Relaxed structures from a DFT study of the Si vacancy at the Si core of the basal 90° Shockley partial in SiC (P63mc)

They can include metastable forms and reference structures, such as a clean host or a free molecule. Learned potentials proposed many of the starting structures, and made any amorphous part.

The defect in the dipole's cell (C448Si447), relaxed in r2SCAN:
895
Lattice="19.5527 -20.1928 -1.5565 17.7566 20.1928 1.5522 0 0 12.3107" pbc="T T T"
Si 8.976 -2.386 -0.185
C 8.89 -5.503 -0.063
C 17.569 -17.966 -0.02
Si 19.363 -17.343 -0.013
C 19.45 -15.45 -0.013
Si 15.932 -14.797 -0.016
Si 21.24 -14.825 -0.013
C 15.967 -12.906 -0.014
C 21.281 -12.922 -0.014
Si 14.203 -12.276 -0.015
Si 19.511 -12.288 -0.013
Si 24.852 -12.311 -0.02
C 14.204 -10.402 -0.014
C 19.521 -10.395 -0.011
C 24.865 -10.4 -0.014
Si 12.429 -9.79 -0.015
Si 17.743 -9.765 -0.011
Si 23.084 -9.756 -0.011
Si 28.433 -9.763 -0.016
C 12.413 -7.916 -0.019
C 17.723 -7.872 -0.009
C 23.077 -7.845 -0.007
C 28.441 -7.833 -0.009
Si 8.884 -7.352 -0.035
Si 14.173 -7.282 -0.012
Si 19.493 -7.239 -0.007
Si 24.859 -7.2 -0.007
Si 30.232 -7.205 -0.017
C 14.133 -5.405 -0.007
C 19.442 -5.349 -0.003
C 24.835 -5.291 0
C 30.255 -5.284 -0.021
Si 10.646 -4.887 -0.018
Si 5.408 -4.812 -0.022
Si 15.878 -4.748 -0.003
Si 21.208 -4.702 -0.003
Si 32.075 -4.687 -0.015
Si 26.623 -4.628 0.023
C 10.654 -3.056 -0.007
C 5.489 -2.925 -0.019
C 15.778 -2.857 0.006
C 21.099 -2.808 0
C 32.15 -2.779 -0.022
Si 13.993 -2.254 0.007
Si 3.788 -2.238 0.009
Si 19.28 -2.198 0.003
Si 24.715 -2.071 0.038
Si 30.358 -2.106 -0.038
C 13.791 -0.366 0.031
C 19.078 -0.313 0.008
C 36.002 -0.304 -0.011
C 24.493 -0.205 -0.005
C 26.585 -2.704 0.073
C 4.052 -0.346 0.069
Si 5.931 0.243 0.121
Si 11.996 0.228 0.074
Si 22.665 0.373 0.052
Si 27.017 0.528 0.248
Si 9.408 0.204 1.202
C 8.072 -3.027 1.363
C 8.969 2.095 1.413
C 20.225 -17.981 1.528
Si 22.036 -17.363 1.533
C 22.116 -15.467 1.527
C 16.798 -15.434 1.521
Si 23.918 -14.852 1.521
Si 18.579 -14.809 1.523
C 13.325 -12.882 1.525
C 18.62 -12.913 1.525
C 23.952 -12.94 1.521
Si 16.854 -12.282 1.524
Si 22.177 -12.296 1.525
C 11.549 -10.41 1.525
C 16.86 -10.398 1.526
C 22.191 -10.395 1.527
C 27.54 -10.41 1.522
Si 9.773 -9.807 1.522
Si 15.085 -9.776 1.525
Si 20.409 -9.761 1.528
Si 25.76 -9.756 1.526
C 9.766 -7.942 1.511
C 15.065 -7.893 1.526
C 20.394 -7.861 1.532
C 25.762 -7.835 1.531
Si 11.531 -7.324 1.526
Si 16.827 -7.255 1.53
Si 22.17 -7.223 1.532
Si 27.547 -7.19 1.535
C 6.257 -5.456 1.515
C 11.511 -5.463 1.53
C 16.776 -5.37 1.535
C 22.125 -5.327 1.536
C 27.553 -5.271 1.546
Si 8.03 -4.877 1.457
Si 13.244 -4.786 1.531
Si 18.532 -4.724 1.536
Si 23.9 -4.668 1.531
Si 29.372 -4.648 1.53
C 2.886 -2.87 1.54
C 13.171 -2.896 1.545
C 18.42 -2.832 1.541
C 23.797 -2.772 1.529
C 29.427 -2.738 1.527
Si 6.373 -2.358 1.526
Si 11.399 -2.311 1.528
Si 16.618 -2.216 1.546
Si 21.961 -2.168 1.539
Si 33.106 -2.173 1.52
C 1.34 -0.317 1.547
C 21.736 -0.288 1.534
C 33.342 -0.281 1.49
Si 19.927 0.329 1.54
Si 35.149 0.336 1.517
Si 29.835 0.414 1.485
C 3.35 2.193 1.549
C 19.739 2.221 1.548
C 30.05 2.292 1.544
Si 5.18 2.796 1.543
Si 10.755 2.756 1.517
Si 16.161 2.821 1.55
Si 21.484 2.866 1.549
Si 31.839 2.892 1.532
C 5.247 4.696 1.535
C 10.689 4.659 1.532
C 16.071 4.712 1.545
C 21.401 4.75 1.549
C 31.911 4.777 1.536
Si 7.056 5.307 1.508
Si 12.471 5.315 1.541
Si 17.842 5.355 1.546
Si 28.426 5.457 1.543
C 7.077 7.228 1.527
C 12.445 7.226 1.542
C 17.8 7.25 1.545
C 23.122 7.278 1.547
C 28.426 7.321 1.539
Si 10.655 7.853 1.538
Si 16.014 7.869 1.544
Si 21.344 7.885 1.545
Si 26.651 7.915 1.546
C 10.658 9.771 1.541
C 16.007 9.765 1.544
C 21.33 9.764 1.543
C 26.644 9.776 1.537
Si 14.229 10.402 1.543
Si 19.559 10.395 1.544
Si 24.868 10.383 1.54
C 14.25 12.309 1.545
C 19.572 12.287 1.544
C 24.866 12.251 1.535
Si 16.039 12.93 1.545
Si 21.347 12.899 1.541
C 16.093 14.825 1.547
C 21.388 14.781 1.542
Si 17.889 15.45 1.547
Si 16.25 17.994 1.548
Si 27.616 -2.099 1.591
C 11.158 -0.421 1.594
C 16.403 -0.331 1.562
Si 3.149 0.302 1.565
Si 14.579 0.284 1.586
C 14.388 2.177 1.553
C 24.936 2.48 1.572
Si 26.677 2.975 1.612
C 26.67 4.841 1.568
Si 23.154 5.395 1.552
C 18 17.347 1.553
C 27.938 -0.208 1.681
C 6.745 -0.523 1.758
C 8.278 -0.527 2.471
Si 8.809 -2.357 2.906
Si 8.883 -7.339 3.045
C 8.879 -5.479 3.02
Si 24.679 -2.117 3.044
C 30.755 -0.247 2.968
Si 32.523 0.36 3.027
Si 7.942 2.718 2.972
C 7.954 4.641 3.026
C 17.563 -17.965 3.057
Si 19.359 -17.342 3.063
C 19.447 -15.449 3.063
Si 15.945 -14.783 3.063
Si 21.237 -14.823 3.064
C 15.975 -12.898 3.065
C 21.28 -12.921 3.063
Si 14.208 -12.276 3.065
Si 19.509 -12.288 3.065
Si 24.854 -12.313 3.058
C 14.207 -10.403 3.065
C 19.52 -10.396 3.067
C 24.866 -10.401 3.064
Si 12.432 -9.793 3.063
Si 17.742 -9.766 3.066
Si 23.084 -9.757 3.066
Si 28.432 -9.762 3.064
C 12.42 -7.925 3.059
C 17.722 -7.873 3.069
C 23.076 -7.846 3.07
C 28.441 -7.833 3.073
Si 14.175 -7.283 3.064
Si 19.491 -7.24 3.071
Si 24.858 -7.201 3.069
Si 30.232 -7.205 3.072
C 14.136 -5.405 3.066
C 19.439 -5.35 3.075
C 24.83 -5.291 3.072
C 30.256 -5.285 3.078
Si 5.409 -4.818 3.064
Si 10.62 -4.831 3.05
Si 15.878 -4.745 3.074
Si 21.205 -4.704 3.074
Si 32.081 -4.695 3.07
Si 26.616 -4.624 3.076
C 5.495 -2.94 3.072
C 10.577 -2.936 3.058
C 15.776 -2.852 3.083
C 21.092 -2.812 3.076
C 32.167 -2.798 3.07
C 26.562 -2.693 3.078
Si 3.783 -2.248 3.079
Si 13.985 -2.247 3.089
Si 19.275 -2.196 3.079
Si 30.391 -2.114 3.058
C 13.706 -0.366 3.143
C 3.971 -0.35 3.108
C 19.064 -0.312 3.075
C 35.991 -0.302 3.067
Si 5.765 0.24 3.145
Si 0.497 0.321 3.088
Si 17.261 0.311 3.088
Si 22.545 0.364 3.069
C 6.067 2.131 3.066
C 11.666 2.119 3.088
C 17.077 2.204 3.086
C 22.352 2.247 3.098
C 32.691 2.253 3.063
Si 13.458 2.781 3.092
Si 18.833 2.842 3.084
Si 24.074 2.9 3.123
Si 34.472 2.869 3.068
Si 29.27 3.004 3.092
C 13.38 4.68 3.083
C 18.745 4.73 3.084
C 24.032 4.792 3.104
C 29.298 4.854 3.079
Si 9.76 5.278 3.066
Si 15.16 5.334 3.085
Si 20.504 5.373 3.086
Si 25.782 5.439 3.103
Si 31.067 5.437 3.078
C 9.758 7.207 3.075
C 15.123 7.238 3.083
C 20.464 7.262 3.084
C 25.771 7.307 3.087
Si 7.978 7.862 3.069
Si 13.334 7.86 3.083
Si 18.684 7.878 3.083
Si 23.995 7.902 3.084
Si 29.31 7.92 3.079
C 13.332 9.767 3.083
C 18.672 9.765 3.082
C 23.984 9.769 3.079
Si 11.553 10.419 3.081
Si 16.899 10.399 3.082
Si 22.212 10.39 3.081
C 11.567 12.344 3.083
C 16.918 12.298 3.083
C 22.217 12.271 3.08
Si 18.699 12.918 3.083
Si 23.991 12.869 3.073
Si 13.365 12.952 3.082
C 18.752 14.808 3.085
C 13.407 14.854 3.082
Si 20.538 15.428 3.083
Si 15.218 15.468 3.084
C 15.319 17.367 3.084
Si 18.908 17.979 3.092
C 24.285 -0.3 3.187
Si 11.826 0.219 3.189
C 27.528 2.388 3.157
Si 27.819 0.574 3.432
Si 8.341 0.213 4.294
Si 29.935 0.535 4.449
C 8.058 -3.006 4.496
C 8.797 2.081 4.503
C 20.223 -17.979 4.602
Si 22.032 -17.36 4.607
C 22.115 -15.465 4.601
C 16.801 -15.435 4.601
Si 23.917 -14.85 4.596
Si 18.58 -14.81 4.604
C 13.322 -12.888 4.604
C 18.621 -12.913 4.604
C 23.952 -12.94 4.597
Si 16.856 -12.281 4.604
Si 22.177 -12.296 4.602
C 11.55 -10.408 4.602
C 16.86 -10.397 4.606
C 22.19 -10.395 4.605
C 27.538 -10.412 4.599
Si 9.773 -9.807 4.597
Si 15.085 -9.773 4.604
Si 20.409 -9.761 4.606
Si 25.76 -9.756 4.603
C 9.767 -7.944 4.583
C 15.064 -7.89 4.605
C 20.393 -7.86 4.609
C 25.76 -7.832 4.609
Si 11.53 -7.322 4.589
Si 16.826 -7.254 4.608
Si 22.17 -7.223 4.61
Si 27.543 -7.181 4.612
C 6.257 -5.461 4.597
C 11.51 -5.457 4.583
C 16.776 -5.369 4.612
C 22.126 -5.326 4.614
C 27.532 -5.247 4.624
Si 8.021 -4.867 4.556
Si 13.251 -4.797 4.606
Si 18.531 -4.724 4.614
Si 23.903 -4.673 4.612
Si 29.334 -4.606 4.606
C 2.888 -2.865 4.619
C 13.186 -2.917 4.617
C 18.419 -2.831 4.619
C 23.806 -2.772 4.613
C 29.329 -2.633 4.599
Si 11.419 -2.364 4.628
Si 6.377 -2.299 4.608
Si 16.619 -2.216 4.622
Si 21.951 -2.168 4.615
Si 33.116 -2.175 4.599
C 1.354 -0.317 4.636
C 16.416 -0.33 4.629
C 21.677 -0.291 4.605
C 33.334 -0.281 4.583
Si 14.604 0.287 4.644
Si 19.889 0.328 4.617
Si 35.142 0.337 4.604
Si 25.112 0.396 4.645
C 3.364 2.188 4.632
C 14.403 2.18 4.626
C 19.72 2.221 4.626
C 30.132 2.383 4.611
Si 10.686 2.683 4.601
Si 5.2 2.781 4.627
Si 16.167 2.824 4.625
Si 21.461 2.866 4.628
Si 31.882 2.933 4.609
C 10.656 4.618 4.611
C 5.254 4.686 4.615
C 16.075 4.713 4.623
C 21.393 4.752 4.627
C 26.662 4.839 4.648
C 31.936 4.806 4.613
Si 7.063 5.293 4.588
Si 12.455 5.294 4.618
Si 17.843 5.356 4.623
Si 23.139 5.415 4.629
Si 28.424 5.451 4.628
C 7.079 7.22 4.604
C 12.437 7.215 4.619
C 17.801 7.251 4.623
C 23.115 7.29 4.623
C 28.426 7.318 4.621
Si 10.653 7.853 4.615
Si 16.015 7.87 4.621
Si 21.34 7.89 4.623
Si 26.651 7.915 4.623
C 10.658 9.772 4.618
C 16.007 9.765 4.621
C 21.328 9.767 4.62
C 26.643 9.775 4.614
Si 14.23 10.404 4.62
Si 19.557 10.397 4.621
Si 24.868 10.385 4.616
C 14.25 12.312 4.621
C 19.571 12.287 4.621
C 24.867 12.256 4.611
Si 16.039 12.931 4.621
Si 21.346 12.898 4.619
C 16.092 14.826 4.622
C 21.388 14.779 4.62
Si 17.889 15.451 4.624
C 17.998 17.35 4.629
Si 16.246 17.995 4.624
Si 27.372 -2.064 4.67
C 6.594 -0.403 4.687
Si 3.176 0.297 4.664
C 24.961 2.288 4.655
Si 26.666 2.982 4.68
C 11.03 -0.534 4.839
C 26.882 -0.231 4.804
C 9.486 -0.554 5.513
Si 8.976 -2.386 5.971
C 17.573 -17.965 6.135
Si 19.365 -17.342 6.142
C 19.451 -15.449 6.142
Si 15.937 -14.794 6.14
Si 21.241 -14.824 6.142
C 15.969 -12.904 6.142
C 21.282 -12.922 6.142
Si 14.206 -12.273 6.141
Si 19.511 -12.288 6.143
Si 24.852 -12.311 6.136
C 14.205 -10.4 6.142
C 19.52 -10.396 6.144
C 24.865 -10.4 6.142
Si 12.43 -9.788 6.14
Si 17.743 -9.765 6.144
Si 23.083 -9.756 6.144
Si 28.433 -9.763 6.139
C 12.413 -7.915 6.136
C 17.722 -7.872 6.147
C 23.076 -7.846 6.149
C 28.442 -7.835 6.145
Si 8.884 -7.352 6.12
Si 14.173 -7.281 6.144
Si 19.491 -7.24 6.149
Si 24.858 -7.201 6.149
Si 30.233 -7.208 6.136
C 8.891 -5.503 6.092
C 14.134 -5.404 6.149
C 30.259 -5.291 6.13
Si 10.646 -4.886 6.137
Si 5.408 -4.812 6.133
Si 32.078 -4.691 6.139
C 10.655 -3.056 6.148
C 5.489 -2.925 6.136
C 32.158 -2.785 6.132
Si 30.37 -2.111 6.117
C 24.228 -0.263 6.137
C 35.999 -0.303 6.138
C 30.631 -0.218 6.055
Si 22.486 0.351 6.147
Si 32.485 0.371 6.109
C 11.693 2.12 6.144
C 32.692 2.255 6.146
Si 7.953 2.722 6.091
C 7.958 4.644 6.126
Si 9.76 5.281 6.145
Si 7.978 7.861 6.146
C 19.439 -5.35 6.153
C 24.83 -5.289 6.156
Si 15.879 -4.746 6.153
Si 21.204 -4.705 6.154
Si 26.617 -4.622 6.185
C 15.781 -2.855 6.163
C 21.089 -2.81 6.157
C 26.563 -2.687 6.243
Si 13.995 -2.253 6.163
Si 3.788 -2.238 6.164
Si 19.271 -2.196 6.161
Si 24.641 -2.117 6.177
C 13.794 -0.366 6.188
C 4.051 -0.346 6.224
C 19.057 -0.311 6.169
Si 11.998 0.228 6.23
Si 0.491 0.322 6.16
Si 17.247 0.311 6.176
C 6.098 2.14 6.183
C 17.071 2.204 6.169
C 22.346 2.248 6.162
C 27.516 2.36 6.224
Si 13.471 2.793 6.157
Si 18.827 2.841 6.167
Si 24.062 2.94 6.164
Si 29.267 2.948 6.168
Si 34.475 2.867 6.151
C 13.385 4.687 6.158
C 18.742 4.729 6.165
C 24.026 4.808 6.161
C 29.293 4.821 6.163
Si 15.164 5.337 6.16
Si 20.501 5.374 6.165
Si 25.78 5.448 6.178
Si 31.062 5.426 6.155
C 9.759 7.209 6.152
C 15.125 7.239 6.16
C 20.464 7.263 6.163
C 25.769 7.314 6.165
Si 13.335 7.858 6.157
Si 18.684 7.878 6.162
Si 23.993 7.906 6.162
Si 29.31 7.923 6.157
C 13.334 9.765 6.158
C 18.672 9.766 6.161
C 23.983 9.772 6.156
Si 11.555 10.414 6.157
Si 16.898 10.399 6.16
Si 22.211 10.391 6.159
C 11.573 12.332 6.16
C 16.917 12.298 6.16
C 22.217 12.271 6.157
Si 13.367 12.949 6.161
Si 18.699 12.919 6.16
Si 23.991 12.866 6.152
C 13.413 14.849 6.162
C 18.751 14.81 6.162
Si 20.538 15.43 6.162
Si 15.221 15.467 6.162
C 15.326 17.366 6.163
Si 18.909 17.98 6.171
Si 5.931 0.243 6.277
Si 27.169 0.544 6.521
Si 9.409 0.204 7.358
C 8.072 -3.027 7.518
Si 8.03 -4.876 7.612
C 33.353 -0.281 7.642
Si 25.084 0.543 7.566
C 8.969 2.095 7.569
C 20.226 -17.98 7.685
Si 22.036 -17.363 7.689
C 22.117 -15.467 7.683
C 16.803 -15.432 7.678
Si 23.918 -14.852 7.676
Si 18.581 -14.808 7.68
C 13.325 -12.881 7.679
C 18.622 -12.912 7.681
C 23.952 -12.94 7.676
Si 16.855 -12.28 7.68
Si 22.177 -12.296 7.68
C 11.549 -10.409 7.68
C 16.86 -10.397 7.682
C 22.191 -10.395 7.683
C 27.54 -10.411 7.677
Si 9.773 -9.806 7.678
Si 15.085 -9.775 7.682
Si 20.409 -9.761 7.684
Si 25.76 -9.756 7.681
C 9.766 -7.941 7.666
C 15.065 -7.892 7.682
C 20.392 -7.862 7.687
C 25.762 -7.834 7.687
Si 11.531 -7.324 7.681
Si 16.827 -7.255 7.686
Si 22.168 -7.225 7.688
Si 27.549 -7.192 7.688
C 6.257 -5.455 7.67
C 11.511 -5.463 7.685
C 16.777 -5.369 7.691
C 22.12 -5.33 7.693
C 27.558 -5.274 7.698
Si 13.245 -4.786 7.687
Si 18.532 -4.723 7.694
Si 23.893 -4.677 7.694
Si 29.383 -4.66 7.683
C 2.885 -2.87 7.695
C 13.172 -2.895 7.7
C 18.422 -2.83 7.703
C 23.778 -2.785 7.701
C 29.454 -2.762 7.679
Si 6.372 -2.358 7.681
Si 11.399 -2.311 7.684
Si 16.619 -2.215 7.706
Si 21.944 -2.173 7.701
Si 33.113 -2.174 7.674
C 1.337 -0.316 7.701
C 16.406 -0.33 7.728
C 21.697 -0.291 7.707
Si 3.148 0.302 7.72
Si 14.581 0.285 7.746
Si 19.903 0.329 7.711
Si 35.154 0.336 7.671
Si 29.928 0.392 7.659
C 3.349 2.194 7.704
C 14.388 2.177 7.711
C 19.728 2.221 7.705
C 30.082 2.287 7.703
C 24.912 2.393 7.707
Si 5.18 2.796 7.698
Si 10.756 2.756 7.672
Si 16.161 2.82 7.708
Si 21.47 2.866 7.704
Si 31.855 2.894 7.691
Si 26.66 2.999 7.749
C 5.247 4.696 7.69
C 10.689 4.659 7.687
C 16.071 4.712 7.703
C 21.397 4.751 7.705
C 31.919 4.78 7.693
C 26.664 4.853 7.723
Si 7.056 5.306 7.664
Si 12.472 5.315 7.697
Si 17.842 5.354 7.704
Si 23.144 5.41 7.707
Si 28.425 5.462 7.697
C 7.077 7.228 7.682
C 12.445 7.226 7.697
C 17.8 7.25 7.701
C 23.118 7.287 7.702
C 28.426 7.325 7.694
Si 10.655 7.853 7.693
Si 16.014 7.869 7.7
Si 21.341 7.889 7.701
Si 26.65 7.92 7.7
C 10.658 9.771 7.696
C 16.007 9.765 7.699
C 21.328 9.767 7.698
C 26.644 9.779 7.692
Si 14.229 10.402 7.698
Si 19.557 10.397 7.699
Si 24.867 10.385 7.695
C 14.25 12.309 7.699
C 19.571 12.288 7.699
C 24.866 12.252 7.69
Si 16.039 12.93 7.7
Si 21.347 12.899 7.697
C 16.093 14.825 7.701
C 21.388 14.782 7.697
Si 17.889 15.45 7.702
C 17.999 17.347 7.707
Si 16.25 17.995 7.701
Si 27.662 -2.098 7.752
C 11.159 -0.421 7.75
C 6.745 -0.523 7.913
C 28.163 -0.243 7.869
C 8.278 -0.527 8.627
Si 8.809 -2.357 9.061
C 24.421 -0.237 9.141
Si 7.942 2.718 9.127
C 17.567 -17.965 9.216
Si 19.361 -17.342 9.221
C 19.448 -15.449 9.22
Si 15.946 -14.781 9.218
Si 21.238 -14.823 9.22
C 15.975 -12.897 9.22
C 21.28 -12.921 9.219
Si 14.206 -12.278 9.221
Si 19.51 -12.288 9.221
Si 24.854 -12.313 9.213
C 14.206 -10.405 9.221
C 19.52 -10.396 9.223
C 24.866 -10.401 9.219
Si 12.432 -9.794 9.219
Si 17.742 -9.766 9.222
Si 23.084 -9.757 9.222
Si 28.433 -9.763 9.219
C 12.419 -7.926 9.215
C 17.722 -7.873 9.225
C 23.077 -7.846 9.226
C 28.442 -7.835 9.227
Si 8.883 -7.339 9.2
Si 14.175 -7.283 9.219
Si 19.492 -7.239 9.227
Si 24.859 -7.2 9.227
Si 30.234 -7.209 9.228
C 8.879 -5.479 9.175
C 14.136 -5.406 9.222
C 19.441 -5.349 9.232
C 24.833 -5.289 9.229
C 30.263 -5.293 9.234
Si 5.409 -4.818 9.22
Si 10.619 -4.831 9.206
Si 15.878 -4.745 9.23
Si 21.207 -4.702 9.236
Si 32.086 -4.699 9.225
Si 26.623 -4.628 9.225
C 5.495 -2.94 9.227
C 10.577 -2.936 9.213
C 15.775 -2.853 9.24
C 21.097 -2.808 9.247
C 32.181 -2.804 9.226
C 26.577 -2.7 9.22
Si 3.783 -2.248 9.234
Si 13.985 -2.248 9.245
Si 19.279 -2.197 9.245
Si 24.69 -2.118 9.205
Si 30.413 -2.117 9.214
C 30.819 -0.253 9.152
C 35.991 -0.302 9.225
Si 0.497 0.321 9.245
Si 22.578 0.36 9.219
Si 32.559 0.36 9.196
C 6.067 2.13 9.222
C 11.666 2.12 9.244
C 17.081 2.204 9.246
C 22.359 2.248 9.241
C 32.704 2.255 9.224
Si 13.458 2.781 9.249
Si 18.837 2.841 9.246
Si 24.068 2.939 9.249
Si 34.48 2.871 9.226
Si 29.275 3.002 9.235
C 7.954 4.641 9.181
C 13.38 4.68 9.239
C 18.746 4.729 9.243
C 29.299 4.854 9.23
Si 9.759 5.278 9.221
Si 15.16 5.334 9.241
Si 20.505 5.372 9.244
Si 31.068 5.438 9.23
C 9.758 7.207 9.231
C 15.123 7.238 9.239
C 20.465 7.262 9.241
C 25.77 7.316 9.243
Si 7.978 7.861 9.225
Si 13.334 7.859 9.238
Si 18.685 7.878 9.24
Si 23.993 7.906 9.241
Si 29.31 7.921 9.234
C 13.332 9.766 9.238
C 18.672 9.765 9.238
C 23.983 9.772 9.235
Si 11.553 10.417 9.236
Si 16.899 10.399 9.238
Si 22.211 10.392 9.237
C 11.568 12.341 9.238
C 16.918 12.298 9.238
C 22.217 12.272 9.235
Si 13.366 12.95 9.237
Si 18.699 12.919 9.238
Si 23.99 12.869 9.229
C 18.751 14.809 9.24
C 13.41 14.85 9.236
Si 20.537 15.428 9.239
Si 15.219 15.467 9.239
C 15.324 17.366 9.239
Si 18.907 17.979 9.247
C 13.706 -0.366 9.301
C 3.97 -0.35 9.263
C 19.081 -0.312 9.257
Si 5.765 0.24 9.3
Si 11.826 0.219 9.346
Si 17.269 0.311 9.258
C 27.526 2.382 9.289
C 24.029 4.809 9.253
Si 25.78 5.452 9.255
Si 27.891 0.572 9.557
Si 8.341 0.213 10.449
Si 29.967 0.544 10.602
C 9.766 -7.944 10.739
Si 11.529 -7.322 10.745
C 11.509 -5.458 10.738
Si 8.021 -4.867 10.711
C 8.058 -3.006 10.651
C 29.338 -2.637 10.746
Si 25.144 0.391 10.719
C 8.796 2.081 10.658
Si 7.063 5.293 10.743
C 20.224 -17.979 10.759
Si 22.033 -17.36 10.764
C 22.116 -15.465 10.757
C 16.798 -15.436 10.757
Si 23.917 -14.85 10.751
Si 18.579 -14.81 10.759
C 13.318 -12.894 10.758
C 18.62 -12.914 10.76
C 23.952 -12.94 10.752
Si 16.855 -12.281 10.76
Si 22.177 -12.296 10.757
C 11.55 -10.41 10.757
C 16.86 -10.397 10.762
C 22.191 -10.395 10.76
C 27.539 -10.412 10.755
Si 9.773 -9.807 10.753
Si 15.085 -9.774 10.759
Si 20.41 -9.76 10.762
Si 25.76 -9.756 10.759
C 15.064 -7.89 10.76
C 20.396 -7.858 10.765
C 25.761 -7.833 10.764
Si 16.826 -7.255 10.764
Si 22.174 -7.219 10.766
Si 27.545 -7.184 10.766
C 6.257 -5.462 10.752
C 16.776 -5.37 10.768
C 22.134 -5.321 10.771
C 27.537 -5.252 10.774
Si 13.251 -4.798 10.761
Si 18.531 -4.725 10.771
Si 23.913 -4.657 10.773
Si 29.338 -4.61 10.758
C 2.888 -2.865 10.775
C 13.185 -2.918 10.772
C 18.419 -2.833 10.778
C 23.838 -2.748 10.779
Si 11.418 -2.364 10.784
Si 6.376 -2.299 10.764
Si 16.619 -2.217 10.779
Si 21.985 -2.164 10.781
Si 33.12 -2.175 10.759
Si 27.391 -2.083 10.805
C 6.594 -0.403 10.842
C 1.354 -0.317 10.792
C 16.417 -0.331 10.788
C 21.793 -0.28 10.796
C 33.346 -0.282 10.757
Si 3.176 0.297 10.82
Si 14.605 0.286 10.801
Si 19.949 0.329 10.791
Si 35.149 0.337 10.768
C 3.364 2.188 10.788
C 14.405 2.18 10.783
C 19.739 2.219 10.785
C 24.958 2.29 10.76
C 30.133 2.393 10.766
Si 10.686 2.684 10.756
Si 5.2 2.781 10.782
Si 16.169 2.824 10.783
Si 21.481 2.86 10.787
Si 31.884 2.938 10.765
Si 26.654 2.985 10.804
C 10.656 4.619 10.767
C 5.254 4.686 10.77
C 16.076 4.713 10.779
C 21.401 4.748 10.783
C 26.661 4.84 10.794
C 31.936 4.809 10.768
Si 12.454 5.295 10.774
Si 17.845 5.356 10.78
Si 23.145 5.414 10.786
Si 28.422 5.45 10.776
C 7.08 7.221 10.76
C 12.437 7.215 10.774
C 17.801 7.251 10.778
C 23.117 7.29 10.781
C 28.426 7.317 10.774
Si 10.653 7.853 10.77
Si 16.016 7.87 10.777
Si 21.341 7.89 10.779
Si 26.651 7.916 10.779
C 10.658 9.771 10.774
C 16.007 9.765 10.777
C 21.328 9.767 10.776
C 26.644 9.776 10.77
Si 14.23 10.404 10.776
Si 19.557 10.396 10.777
Si 24.868 10.385 10.772
C 14.25 12.312 10.777
C 19.57 12.287 10.777
C 24.867 12.256 10.767
Si 16.039 12.93 10.777
Si 21.346 12.898 10.775
C 16.093 14.826 10.778
C 21.387 14.78 10.776
Si 17.889 15.451 10.78
C 17.999 17.35 10.785
Si 16.247 17.995 10.781
C 26.909 -0.255 10.867
C 11.029 -0.534 10.994
C 9.485 -0.555 11.669
C 30.602 -0.212 12.222
Si 7.953 2.722 12.246
Si 0.493 0.322 12.319
Si 17.259 0.311 12.328
Si 32.474 0.372 12.273
C 6.098 2.14 12.338
C 11.693 2.121 12.299
C 17.079 2.203 12.324
C 22.373 2.25 12.325
C 32.685 2.256 12.303
Si 13.47 2.793 12.312
Si 18.838 2.84 12.322
Si 24.091 2.905 12.308
Si 29.242 2.933 12.312
Si 34.471 2.867 12.308
C 7.958 4.644 12.281
C 13.384 4.687 12.313
C 18.746 4.728 12.32
C 24.039 4.794 12.316
C 29.278 4.808 12.314
Si 9.76 5.281 12.301
Si 15.163 5.338 12.315
Si 20.506 5.371 12.32
Si 25.785 5.44 12.333
Si 31.054 5.419 12.307
C 9.759 7.209 12.308
C 15.125 7.24 12.315
C 20.465 7.261 12.318
C 25.772 7.309 12.32
Si 7.978 7.861 12.302
Si 13.335 7.859 12.312
Si 18.685 7.877 12.317
Si 23.995 7.902 12.319
Si 29.309 7.921 12.311
C 13.334 9.765 12.313
C 18.673 9.765 12.316
C 23.984 9.769 12.313
Si 11.555 10.414 12.314
Si 16.899 10.399 12.316
Si 22.212 10.39 12.314
C 11.573 12.333 12.318
C 16.918 12.298 12.316
C 22.217 12.27 12.313
Si 13.367 12.948 12.318
Si 18.699 12.919 12.316
Si 23.991 12.866 12.308
C 13.414 14.849 12.32
C 18.751 14.81 12.318
Si 20.538 15.43 12.317
Si 15.221 15.466 12.319
C 15.328 17.365 12.321
Si 18.909 17.98 12.327
C 27.465 2.323 12.359
